Relaxed structures: Cmc21 Si2N2O(110) on Ima2 Ca2Ga2O5(010)

3 cells of Si2N2O(110) on 1 of Ca2Ga2O5(010), with [1-10] along [001]; the film is strained by +2.5% and +0.2% in the plane and −1.2% along its normal. The learned potential PET-MAD placed the film on the substrate, for up to three pairs of terminations. DFT then relaxed up to 6 Å on each side of the interface, with the rest of the substrate held and the rest of the film rigid, and the same atoms of each slab alone.

The interface (28 Ca, 28 Ga, 48 N, 94 O and 48 Si atoms), relaxed in r2SCAN+rVV10:
246
Lattice="5.3456 0 0 0 14.5744 0 0 0 50.4" pbc="T T F"
O 4.321 14.499 6.638
O 0.966 7.349 6.704
O 0.661 10.903 7.025
O 2.605 2.127 7.252
O 2.974 5.313 7.34
Ca 0.232 1.568 7.491
Ga 2.335 10.752 7.526
Ca 5.219 5.728 7.669
Ga 3.002 0.343 7.779
Ga 2.431 7.142 7.783
Ca 5.245 8.951 7.818
Ca 5.266 12.844 7.82
O 2.944 9.092 7.921
Ga 2.473 3.733 8.099
O 3.184 12.1 8.271
O 0.593 3.687 8.412
O 1.438 0.03 8.758
O 4.076 7.094 9.132
O 4.079 0.369 9.33
O 1.45 6.929 9.352
O 3.296 3.6 9.794
Ga 5.17 3.606 10.129
O 0.281 9.372 10.099
O 0.256 12.562 10.167
Ca 2.703 12.98 10.293
Ca 2.694 8.796 10.353
Ga 0.06 7.274 10.547
Ga 0.077 14.538 10.563
Ca 2.679 1.587 10.742
Ca 2.76 5.681 10.728
O 0.342 2.029 10.9
Ga 5.182 10.939 10.923
O 0.127 5.17 10.989
O 3.311 10.913 11.237
O 4.075 7.5 11.914
O 4.075 14.361 11.914
O 1.402 7.5 11.966
O 1.402 14.361 11.966
O 0.63 10.931 12.646
O 2.922 2.052 12.939
O 2.922 5.235 12.939
Ga 2.505 10.931 12.943
Ca 0.016 1.56 13.184
Ca 0.016 5.727 13.184
Ga 2.751 0 13.332
Ga 2.751 7.287 13.332
Ca 0.016 8.848 13.481
Ca 0.016 13.014 13.481
Ga 2.505 3.644 13.722
O 2.922 9.339 13.726
O 2.922 12.522 13.726
O 0.63 3.644 14.019
O 1.402 0.213 14.699
O 1.402 7.074 14.699
O 4.075 0.213 14.751
O 4.075 7.074 14.751
O 3.303 3.644 15.431
Ga 5.178 3.644 15.728
O 0.249 9.339 15.724
O 0.249 12.522 15.724
Ca 2.688 8.848 15.97
Ca 2.688 13.014 15.97
Ga 0.078 0 16.118
Ga 0.078 7.287 16.118
Ca 2.688 1.56 16.266
Ca 2.688 5.727 16.266
O 0.249 2.052 16.511
O 0.249 5.235 16.511
Ga 5.178 10.931 16.507
O 3.303 10.931 16.804
O 1.402 7.5 17.536
O 4.075 7.5 17.484
O 1.402 14.361 17.536
O 4.075 14.361 17.484
O 0.63 10.931 18.216
O 2.922 2.052 18.509
O 2.922 5.235 18.509
Ga 2.505 10.931 18.513
Ca 0.016 1.56 18.755
Ca 0.016 5.727 18.755
Ga 2.751 0 18.903
Ga 2.751 7.287 18.903
Ca 0.016 8.848 19.051
Ca 0.016 13.014 19.051
Ga 2.505 3.644 19.292
O 2.922 9.339 19.296
O 2.922 12.522 19.296
O 0.63 3.644 19.589
O 1.32 0.207 20.132
O 4.196 7.107 20.141
O 4.03 0.197 20.421
O 1.532 6.97 20.469
O 3.318 3.749 21.016
Ga 5.191 3.661 21.307
O 5.332 12.512 21.261
O 0.377 9.341 21.409
Ca 2.704 8.74 21.548
Ca 2.916 12.825 21.477
Ga 0.027 7.067 21.606
Ga 0.16 0.001 21.706
Ca 2.681 1.621 21.719
O 0.318 2.062 22.01
Ga 5.197 10.937 22.124
O 0.289 5.178 22.234
Ca 2.628 5.671 22.292
O 3.348 10.646 22.574
O 1.768 14.257 22.663
O 4.087 7.392 22.83
O 4.585 14.547 23.422
O 1.53 7.344 23.688
O 0.616 11.12 23.799
O 2.665 1.93 24.006
Ga 2.864 14.466 24.106
Ca 5.254 8.834 24.23
Ga 2.427 11.092 24.154
Ca 0.354 1.803 24.318
O 3.276 12.608 24.517
Ca 5.301 5.638 24.735
O 4.662 3.544 25.108
Ga 2.54 7.653 25.233
Ca 0.058 12.899 25.16
O 2.102 4.771 25.373
O 2.196 9.632 25.369
Ga 2.971 3.069 25.453
O 4.266 7.445 25.523
O 1.633 14.553 25.497
N 1.608 6.976 26.749
N 1.519 11.865 26.773
N 1.885 2.217 26.853
Si 2.106 5.376 26.918
Si 2.062 10.309 26.938
Si 2.08 0.533 26.965
O 3.674 0.152 27.281
O 3.62 5.069 27.44
O 3.602 10.052 27.416
N 0.94 4.61 27.939
N 0.901 9.436 27.88
N 0.951 14.338 28.016
Si 1.159 7.764 28.201
Si 1.185 12.615 28.242
Si 1.208 2.939 28.257
Si 4.807 0.491 28.482
Si 4.832 5.353 28.504
Si 4.822 10.229 28.488
N 5.032 2.184 28.745
N 5.061 7.024 28.815
N 5.056 11.906 28.837
O 2.385 7.576 29.282
O 2.384 12.399 29.335
O 2.341 2.733 29.429
Si 3.901 2.932 29.87
Si 3.898 7.788 29.853
N 4.318 9.457 29.947
Si 3.894 12.646 29.879
N 4.26 14.336 29.94
N 4.332 4.591 29.962
N 4.053 2.176 31.412
N 4.018 7.032 31.403
N 4.033 11.891 31.417
Si 4.437 0.507 31.491
Si 4.44 5.365 31.493
Si 4.44 10.219 31.488
O 0.618 0.278 32.021
O 0.618 5.136 32.021
O 0.618 9.994 32.021
N 3.294 4.61 32.557
N 3.294 9.468 32.557
N 3.294 14.327 32.557
Si 3.539 2.933 32.883
Si 3.539 7.791 32.883
Si 3.539 12.649 32.883
Si 1.827 0.504 33.091
Si 1.827 5.362 33.091
Si 1.827 10.22 33.091
N 2.075 2.18 33.42
N 2.075 7.038 33.42
N 2.075 11.896 33.42
O 4.747 2.706 33.959
O 4.747 7.564 33.959
O 4.747 12.422 33.959
Si 0.929 2.936 34.487
Si 0.929 7.794 34.487
Si 0.929 12.652 34.487
N 1.339 4.604 34.564
N 1.339 9.462 34.564
N 1.339 14.32 34.564
N 1.076 2.174 36.025
N 1.076 7.032 36.025
N 1.076 11.89 36.025
Si 1.479 0.503 36.103
Si 1.479 5.362 36.103
Si 1.479 10.22 36.103
O 3.005 0.278 36.635
O 3.005 5.136 36.635
O 3.005 9.994 36.635
N 0.335 4.61 37.172
N 0.335 9.468 37.172
N 0.335 14.327 37.172
Si 0.581 2.933 37.497
Si 0.581 7.791 37.497
Si 0.581 12.649 37.497
Si 4.214 0.504 37.705
Si 4.214 5.362 37.705
Si 4.214 10.22 37.705
N 4.462 2.18 38.034
N 4.462 7.038 38.034
N 4.462 11.896 38.034
O 1.788 2.706 38.573
O 1.788 7.564 38.573
O 1.788 12.422 38.573
Si 3.314 2.937 39.095
Si 3.314 7.795 39.095
Si 3.314 12.653 39.095
N 3.71 4.605 39.173
N 3.71 9.463 39.173
N 3.71 14.321 39.173
N 3.461 2.179 40.637
N 3.461 7.038 40.637
N 3.461 11.896 40.637
Si 3.879 0.506 40.711
Si 3.879 5.364 40.711
Si 3.879 10.222 40.711
O 0.087 0.302 41.167
O 0.087 5.16 41.167
O 0.087 10.018 41.167
N 2.74 4.613 41.797
N 2.74 9.471 41.797
N 2.74 14.329 41.797
Si 2.942 2.929 42.098
Si 2.942 7.787 42.098
Si 2.942 12.646 42.098
Si 1.234 0.473 42.362
Si 1.234 5.332 42.362
Si 1.234 10.19 42.362
N 1.476 2.17 42.616
N 1.476 7.028 42.616
N 1.476 11.886 42.616
O 4.128 2.557 43.2
O 4.128 7.415 43.2
O 4.128 12.273 43.2
Si 0.277 3.124 43.309
Si 0.277 7.982 43.309
Si 0.277 12.84 43.309
N 0.661 4.615 43.754
N 0.661 9.473 43.754
N 0.661 14.331 43.754

The strained slab of Cmc21 Si2N2O(110) alone (48 N, 24 O and 48 Si atoms), relaxed in r2SCAN+rVV10:
120
Lattice="5.3456 0 0 0 14.5744 0 0 0 30.24" pbc="T T F"
N 1.772 2.198 6.662
N 1.772 7.056 6.662
N 1.772 11.915 6.662
Si 2.146 0.702 7.089
Si 2.146 5.56 7.09
Si 2.146 10.418 7.089
O 3.64 0.138 7.208
O 3.64 4.997 7.208
O 3.64 9.855 7.208
N 0.94 4.61 7.78
N 0.94 9.469 7.78
N 0.94 14.327 7.78
Si 1.189 2.913 8.048
Si 1.189 7.772 8.048
Si 1.189 12.63 8.048
Si 4.824 0.512 8.311
Si 4.824 5.371 8.311
Si 4.824 10.229 8.311
N 5.019 2.196 8.605
N 5.019 7.054 8.605
N 5.019 11.913 8.605
O 2.326 2.759 9.252
O 2.327 7.617 9.252
O 2.326 12.475 9.252
Si 3.885 2.948 9.699
Si 3.885 7.806 9.699
Si 3.885 12.664 9.699
N 4.312 4.622 9.774
N 4.312 9.48 9.774
N 4.312 14.338 9.774
N 4.054 2.191 11.239
N 4.054 7.049 11.239
N 4.054 11.907 11.239
Si 4.454 0.522 11.319
Si 4.454 5.38 11.319
Si 4.454 10.238 11.319
O 0.632 0.292 11.847
O 0.632 5.15 11.847
O 0.632 10.008 11.847
N 3.308 4.624 12.383
N 3.308 9.482 12.383
N 3.308 14.34 12.383
Si 3.554 2.947 12.709
Si 3.554 7.805 12.709
Si 3.554 12.663 12.709
Si 1.841 0.518 12.917
Si 1.841 5.376 12.917
Si 1.841 10.234 12.917
N 2.089 2.193 13.246
N 2.089 7.052 13.246
N 2.089 11.91 13.246
O 4.761 2.72 13.785
O 4.761 7.578 13.785
O 4.761 12.436 13.785
Si 0.944 2.95 14.313
Si 0.944 7.808 14.313
Si 0.944 12.666 14.313
N 1.353 4.618 14.39
N 1.353 9.476 14.39
N 1.353 14.334 14.39
Si 1.494 0.517 15.929
N 1.09 2.188 15.851
Si 1.494 5.375 15.929
N 1.09 7.046 15.851
Si 1.494 10.234 15.929
N 1.09 11.904 15.851
O 3.019 0.292 16.461
O 3.019 5.15 16.461
O 3.019 10.008 16.461
N 0.349 4.624 16.997
N 0.349 9.482 16.997
N 0.349 14.34 16.997
Si 0.595 2.947 17.323
Si 0.595 7.805 17.323
Si 0.595 12.663 17.323
Si 4.228 0.518 17.531
Si 4.228 5.376 17.531
Si 4.228 10.234 17.531
N 4.476 2.193 17.86
N 4.476 7.052 17.86
N 4.476 11.91 17.86
O 1.802 2.72 18.399
O 1.802 7.578 18.399
O 1.802 12.436 18.399
Si 3.328 2.95 18.921
Si 3.328 7.809 18.921
Si 3.328 12.667 18.921
N 3.724 4.619 18.999
N 3.724 9.477 18.999
N 3.724 14.335 18.999
Si 3.893 0.52 20.537
N 3.475 2.193 20.463
Si 3.893 5.378 20.537
N 3.475 7.051 20.463
Si 3.893 10.236 20.537
N 3.475 11.91 20.463
O 0.102 0.316 20.993
O 0.102 5.174 20.993
O 0.102 10.032 20.993
N 2.755 4.627 21.623
N 2.755 9.485 21.623
N 2.755 14.343 21.623
Si 2.956 2.943 21.924
Si 2.956 7.801 21.924
Si 2.956 12.659 21.924
Si 1.248 0.487 22.188
Si 1.248 5.346 22.188
Si 1.248 10.204 22.188
N 1.49 2.183 22.442
N 1.49 7.042 22.442
N 1.49 11.9 22.442
O 4.143 2.571 23.026
O 4.143 7.429 23.026
O 4.143 12.287 23.026
Si 0.291 3.138 23.135
Si 0.291 7.996 23.135
Si 0.291 12.854 23.135
N 0.675 4.628 23.58
N 0.675 9.487 23.58
N 0.675 14.345 23.58

The interface (28 Ca, 28 Ga, 48 N, 94 O and 48 Si atoms), relaxed in r2SCAN+rVV10:
246
Lattice="5.3456 0 0 0 14.5744 0 0 0 50.4" pbc="T T F"
O 4.294 7.371 6.586
O 4.292 14.496 6.586
O 0.68 10.931 6.981
O 2.547 2.04 7.259
O 2.545 5.252 7.258
Ca 0.135 1.558 7.463
Ca 0.135 5.734 7.464
Ga 2.343 10.93 7.571
Ga 2.946 0.212 7.762
Ga 2.948 7.081 7.763
Ca 5.263 8.989 7.771
Ca 5.263 12.876 7.768
Ga 2.386 3.646 8.078
O 3.023 9.388 8.128
O 3.023 12.471 8.128
O 0.476 3.645 8.353
O 1.366 0.091 8.838
O 1.368 7.196 8.844
O 4.041 0.398 9.285
O 4.044 6.891 9.286
O 3.253 3.644 9.767
Ga 5.131 3.643 10.079
O 0.219 9.327 10.097
O 0.214 12.536 10.095
Ca 2.695 8.833 10.312
Ca 2.697 13.03 10.31
Ga 0.078 7.297 10.473
Ga 0.078 14.568 10.472
Ca 2.647 1.607 10.671
Ca 2.647 5.682 10.67
O 0.302 2.079 10.879
O 0.3 5.208 10.881
Ga 5.162 10.932 10.871
O 3.288 10.931 11.166
O 4.075 7.5 11.845
O 4.075 14.361 11.845
O 1.402 7.5 11.898
O 1.402 14.361 11.898
O 0.63 10.931 12.578
O 2.922 2.052 12.871
O 2.922 5.235 12.871
Ga 2.505 10.931 12.875
Ca 0.016 1.56 13.116
Ca 0.016 5.727 13.116
Ga 2.751 0 13.264
Ga 2.751 7.287 13.264
Ca 0.016 8.848 13.412
Ca 0.016 13.014 13.412
Ga 2.505 3.644 13.653
O 2.922 9.339 13.658
O 2.922 12.522 13.658
O 0.63 3.644 13.951
O 1.402 0.213 14.63
O 1.402 7.074 14.63
O 4.075 0.213 14.683
O 4.075 7.074 14.683
O 3.303 3.644 15.363
Ga 5.178 3.644 15.66
O 0.249 9.339 15.656
O 0.249 12.522 15.656
Ca 2.688 8.848 15.901
Ca 2.688 13.014 15.901
Ga 0.078 0 16.049
Ga 0.078 7.287 16.049
Ca 2.688 1.56 16.197
Ca 2.688 5.727 16.198
O 0.249 2.052 16.443
O 0.249 5.235 16.443
Ga 5.178 10.931 16.439
O 3.303 10.931 16.736
O 4.075 7.5 17.416
O 4.075 14.361 17.416
O 1.402 7.5 17.468
O 1.402 14.361 17.468
O 0.63 10.931 18.148
O 2.922 2.052 18.441
O 2.922 5.235 18.441
Ga 2.505 10.931 18.445
Ca 0.016 1.56 18.686
Ca 0.016 5.727 18.686
Ga 2.751 0 18.834
Ga 2.751 7.287 18.834
Ca 0.016 8.848 18.982
Ca 0.016 13.014 18.982
Ga 2.505 3.644 19.224
O 2.922 9.339 19.228
O 2.922 12.522 19.228
O 0.63 3.644 19.521
O 1.396 0.186 20.152
O 4.114 0.153 20.199
O 4.081 7.088 20.212
O 1.425 7.162 20.299
O 3.294 3.676 20.887
Ga 5.151 3.668 21.19
O 0.388 12.347 21.264
O 0.235 9.275 21.392
Ca 2.703 12.976 21.442
Ca 2.671 8.989 21.519
Ca 2.656 5.673 21.624
Ga 5.325 7.315 21.64
Ga 0.119 14.475 21.604
Ca 2.763 1.56 21.73
O 0.122 2.084 21.933
O 0.223 5.326 21.879
Ga 5.294 10.903 22.308
O 3.411 10.973 22.567
O 4.103 14.164 22.827
O 1.496 0.002 22.863
O 3.945 7.539 22.978
O 2.881 4.87 23.766
O 1.281 7.286 23.797
O 0.871 10.58 23.927
O 2.954 1.924 24.008
Ca 0.139 1.561 24.143
Ca 0.168 5.193 24.128
Ga 2.558 11.314 24.208
Ga 2.897 14.536 24.188
Ga 2.903 6.674 24.306
O 2.139 12.957 24.859
Ga 2.574 3.414 25.044
Ca 5.264 8.631 25.05
O 0.771 3.41 25.058
O 3.851 10.757 25.407
O 4.265 0.244 25.473
O 4.167 6.312 25.58
Ca 0.067 12.55 25.767
N 3.462 3.799 26.689
N 3.484 8.589 26.809
Si 3.991 5.4 26.969
Si 3.774 10.208 26.982
Si 4.095 0.274 27.111
O 0.064 10.516 27.356
N 3.936 13.24 27.381
O 0.246 0.878 27.451
O 0.183 5.558 27.474
N 2.858 1.233 27.881
N 2.806 6.138 27.97
N 2.674 10.969 28.027
Si 3.105 2.94 28.157
Si 3.016 7.833 28.248
Si 1.401 0.509 28.542
Si 1.233 10.196 28.536
Si 1.392 5.336 28.552
Si 3.03 12.581 28.576
N 1.478 8.513 28.787
N 1.676 3.666 28.856
N 1.474 13.373 28.862
O 4.355 3.161 29.2
O 4.186 8.007 29.404
Si 0.48 2.925 29.88
Si 0.376 7.76 29.91
O 4.033 12.625 29.881
N 0.885 1.257 30.007
N 0.839 6.1 29.999
N 0.791 10.946 30.006
Si 0.328 12.617 29.996
N 0.545 3.675 31.442
Si 0.97 5.343 31.542
N 0.56 8.521 31.453
Si 0.969 10.19 31.549
N 0.607 13.398 31.492
Si 0.981 0.492 31.55
O 2.498 0.713 32.074
O 2.498 5.571 32.074
O 2.498 10.429 32.074
N 5.173 1.238 32.611
N 5.173 6.097 32.611
N 5.173 10.955 32.611
Si 0.073 2.916 32.937
Si 0.073 7.774 32.937
Si 0.073 12.632 32.937
Si 3.707 0.487 33.144
Si 3.707 5.345 33.144
Si 3.707 10.203 33.144
N 3.954 3.669 33.474
N 3.954 8.527 33.474
N 3.954 13.385 33.474
O 1.28 3.143 34.012
O 1.28 8.001 34.012
O 1.28 12.859 34.012
Si 2.809 2.913 34.541
Si 2.809 7.771 34.541
Si 2.809 12.629 34.541
N 3.219 1.245 34.618
N 3.219 6.103 34.618
N 3.219 10.961 34.618
N 2.955 3.675 36.079
N 2.955 8.533 36.079
N 2.955 13.391 36.079
Si 3.359 0.487 36.157
Si 3.359 5.345 36.157
Si 3.359 10.203 36.157
O 4.885 0.713 36.688
O 4.885 5.571 36.688
O 4.885 10.429 36.688
N 2.215 1.238 37.225
N 2.215 6.097 37.225
N 2.215 10.955 37.225
Si 2.461 2.916 37.551
Si 2.461 7.774 37.551
Si 2.461 12.632 37.551
Si 0.748 0.487 37.759
Si 0.748 5.345 37.759
Si 0.748 10.203 37.759
N 0.996 3.669 38.088
N 0.996 8.527 38.088
N 0.996 13.385 38.088
O 3.667 3.143 38.627
O 3.667 8.001 38.627
O 3.667 12.859 38.627
Si 5.194 2.912 39.149
Si 5.194 7.77 39.149
Si 5.194 12.629 39.149
N 0.244 1.244 39.227
N 0.244 6.102 39.227
N 0.244 10.96 39.227
N 5.341 3.669 40.691
N 5.341 8.527 40.691
N 5.341 13.386 40.691
Si 0.413 0.485 40.764
Si 0.413 5.343 40.764
Si 0.413 10.201 40.764
O 1.967 0.689 41.221
O 1.967 5.547 41.221
O 1.967 10.405 41.221
N 4.62 1.236 41.85
N 4.62 6.094 41.85
N 4.62 10.952 41.85
Si 4.822 2.919 42.152
Si 4.822 7.778 42.152
Si 4.822 12.636 42.152
Si 3.114 0.517 42.415
Si 3.114 5.375 42.415
Si 3.114 10.233 42.415
N 3.356 3.679 42.67
N 3.356 8.537 42.67
N 3.356 13.396 42.67
O 0.662 3.292 43.254
O 0.662 8.15 43.254
O 0.662 13.008 43.254
Si 2.156 2.725 43.362
Si 2.156 7.583 43.362
Si 2.156 12.441 43.362
N 2.54 1.234 43.808
N 2.54 6.092 43.808
N 2.54 10.95 43.808

The interface (28 Ca, 28 Ga, 48 N, 94 O and 48 Si atoms), relaxed in r2SCAN+rVV10:
246
Lattice="5.3456 0 0 0 14.5744 0 0 0 50.4" pbc="T T F"
O 1.135 7.356 6.619
O 1.134 14.507 6.62
O 0.627 10.93 7.022
O 3.067 2.041 7.249
O 3.063 5.251 7.246
Ga 2.344 10.927 7.437
Ca 5.335 5.705 7.545
Ca 5.335 1.585 7.552
Ga 2.546 0.203 7.731
Ga 2.546 7.092 7.731
Ca 5.325 8.951 7.743
Ca 5.324 12.91 7.742
O 3.025 9.343 7.941
O 3.023 12.51 7.942
Ga 2.588 3.647 7.982
O 0.711 3.646 8.329
O 4.104 0.163 8.938
O 4.104 7.12 8.941
O 1.469 0.322 9.255
O 1.469 6.966 9.255
O 3.329 3.645 9.718
Ga 5.196 3.645 10.04
O 0.266 9.338 10.046
O 0.263 12.525 10.046
Ca 2.705 8.831 10.253
Ca 2.707 13.031 10.25
Ga 0.074 7.301 10.461
Ga 0.074 14.561 10.463
Ca 2.735 1.608 10.646
Ca 2.733 5.681 10.646
Ga 5.187 10.931 10.836
O 0.163 2.063 10.864
O 0.165 5.223 10.867
O 3.307 10.931 11.135
O 4.075 7.5 11.825
O 4.075 14.361 11.825
O 1.402 7.5 11.878
O 1.402 14.361 11.878
O 0.63 10.931 12.558
O 2.922 2.052 12.851
O 2.922 5.235 12.851
Ga 2.505 10.931 12.855
Ca 0.016 1.56 13.096
Ca 0.016 5.727 13.096
Ga 2.751 0 13.244
Ga 2.751 7.287 13.244
Ca 0.016 8.848 13.392
Ca 0.016 13.014 13.392
Ga 2.505 3.644 13.634
O 2.922 9.339 13.638
O 2.922 12.522 13.638
O 0.63 3.644 13.931
O 1.402 0.213 14.611
O 1.402 7.074 14.611
O 4.075 0.213 14.663
O 4.075 7.074 14.663
O 3.303 3.644 15.343
Ga 5.178 3.644 15.64
O 0.249 9.339 15.636
O 0.249 12.522 15.636
Ca 2.688 8.848 15.881
Ca 2.688 13.014 15.881
Ga 0.078 0 16.029
Ga 0.078 7.287 16.029
Ca 2.688 1.56 16.177
Ca 2.688 5.727 16.177
O 0.249 2.052 16.423
O 0.249 5.235 16.423
Ga 5.178 10.931 16.419
O 3.303 10.931 16.716
O 1.402 7.5 17.448
O 4.075 7.5 17.396
O 1.402 14.361 17.448
O 4.075 14.361 17.396
O 0.63 10.931 18.128
O 2.922 2.052 18.421
O 2.922 5.235 18.421
Ga 2.505 10.931 18.425
Ca 0.016 1.56 18.666
Ca 0.016 5.727 18.666
Ga 2.751 0 18.814
Ga 2.751 7.287 18.814
Ca 0.016 8.848 18.963
Ca 0.016 13.014 18.963
Ga 2.505 3.644 19.204
O 2.922 9.339 19.208
O 2.922 12.522 19.208
O 0.63 3.644 19.501
O 1.32 7.086 20.068
O 1.411 0.249 20.19
O 4.078 0.248 20.226
O 3.994 7.01 20.379
O 3.331 3.61 20.92
Ga 5.21 3.68 21.228
O 0.176 9.223 21.153
Ca 2.679 8.793 21.324
O 0.218 12.494 21.259
Ca 2.706 13.067 21.396
Ga 0.073 0.219 21.574
Ga 0.097 7.188 21.625
Ga 5.139 10.815 21.843
Ca 2.71 1.608 21.909
O 0.303 2.133 22.104
O 0.269 5.22 22.098
Ca 2.838 5.585 22.098
O 3.269 10.925 22.107
O 1.572 7.397 22.762
O 1.409 14.419 22.928
O 4.067 14.543 22.931
O 4.131 7.3 23.324
O 0.672 10.807 23.518
Ga 2.477 11.026 23.814
Ca 5.253 12.867 23.853
O 3.353 4.635 24.215
Ga 2.6 7.917 24.177
Ga 2.541 14.311 24.419
Ca 0.018 1.44 24.506
O 3.16 12.563 24.461
O 2.932 1.608 24.605
Ca 0.042 5.719 24.572
O 3.096 9.596 24.663
Ga 2.686 3.345 25.206
O 1.142 7.889 25.325
Ca 5.165 9.676 25.289
O 0.816 3.558 25.364
O 1.017 13.772 25.498
N 0.579 11.246 26.732
N 0.37 1.455 26.824
N 0.587 6.071 26.931
Si 1.011 12.863 26.912
Si 0.783 3.028 26.963
Si 1.092 7.635 26.969
O 2.484 3.314 27.243
O 2.587 8.118 27.402
O 2.546 13.098 27.423
N 5.218 8.691 27.748
N 5.081 3.802 28.046
N 5.172 13.56 27.97
Si 0.155 10.421 28.16
Si 5.341 0.668 28.253
Si 0.036 5.465 28.366
Si 3.63 3.026 28.517
Si 3.792 7.921 28.485
Si 3.734 12.784 28.496
N 3.83 1.364 28.816
N 4.001 11.097 28.793
N 3.914 6.24 28.862
O 1.328 10.514 29.294
O 1.182 0.877 29.386
O 1.189 5.682 29.514
Si 2.707 0.603 29.889
Si 2.751 5.495 29.917
N 3.283 8.681 29.948
Si 2.85 10.347 29.856
N 3.107 3.8 29.951
N 3.17 13.518 29.966
N 2.899 1.375 31.425
N 2.932 6.246 31.444
N 2.92 11.091 31.416
Si 3.31 3.04 31.503
Si 3.328 7.917 31.499
Si 3.317 12.764 31.502
O 4.843 3.278 32.034
O 4.843 8.136 32.034
O 4.843 12.994 32.034
N 2.172 3.804 32.57
N 2.172 8.662 32.57
N 2.172 13.52 32.57
Si 2.418 0.623 32.896
Si 2.418 5.481 32.896
Si 2.418 10.339 32.896
Si 0.706 3.052 33.104
Si 0.706 7.91 33.104
Si 0.706 12.768 33.104
N 0.954 1.376 33.433
N 0.954 6.234 33.433
N 0.954 11.092 33.433
O 3.625 0.85 33.972
O 3.625 5.708 33.972
O 3.625 10.566 33.972
Si 5.154 0.62 34.501
Si 5.154 5.478 34.501
Si 5.154 10.336 34.501
N 0.218 3.81 34.577
N 0.218 8.668 34.577
N 0.218 13.526 34.577
N 5.3 1.382 36.039
N 5.3 6.24 36.039
N 5.3 11.098 36.039
Si 0.358 3.052 36.116
Si 0.358 7.91 36.116
Si 0.358 12.768 36.116
O 1.884 3.278 36.648
O 1.884 8.136 36.648
O 1.884 12.994 36.648
N 4.559 3.804 37.185
N 4.559 8.662 37.185
N 4.559 13.52 37.185
Si 4.805 0.623 37.51
Si 4.805 5.481 37.51
Si 4.805 10.339 37.51
Si 3.093 3.052 37.718
Si 3.093 7.91 37.718
Si 3.093 12.768 37.718
N 3.341 1.376 38.047
N 3.341 6.234 38.047
N 3.341 11.092 38.047
O 0.667 0.85 38.586
O 0.667 5.708 38.586
O 0.667 10.566 38.586
Si 2.193 0.619 39.108
Si 2.193 5.477 39.108
Si 2.193 10.335 39.108
N 2.589 3.809 39.186
N 2.589 8.667 39.186
N 2.589 13.525 39.186
N 2.34 1.376 40.65
Si 2.758 3.05 40.724
N 2.34 6.234 40.65
Si 2.758 7.908 40.724
N 2.34 11.093 40.65
Si 2.758 12.766 40.724
O 4.312 3.254 41.181
O 4.312 8.112 41.181
O 4.312 12.97 41.181
N 1.619 3.801 41.81
N 1.619 8.659 41.81
N 1.619 13.518 41.81
Si 1.821 0.626 42.111
Si 1.821 5.485 42.111
Si 1.821 10.343 42.111
Si 0.113 3.082 42.375
Si 0.113 7.94 42.375
Si 0.113 12.799 42.375
N 0.355 1.386 42.63
N 0.355 6.244 42.63
N 0.355 11.102 42.63
O 3.007 0.999 43.213
O 3.007 5.857 43.213
O 3.007 10.715 43.213
Si 4.501 0.432 43.322
Si 4.501 5.29 43.322
Si 4.501 10.148 43.322
N 4.885 3.799 43.767
N 4.885 8.657 43.767
N 4.885 13.516 43.767
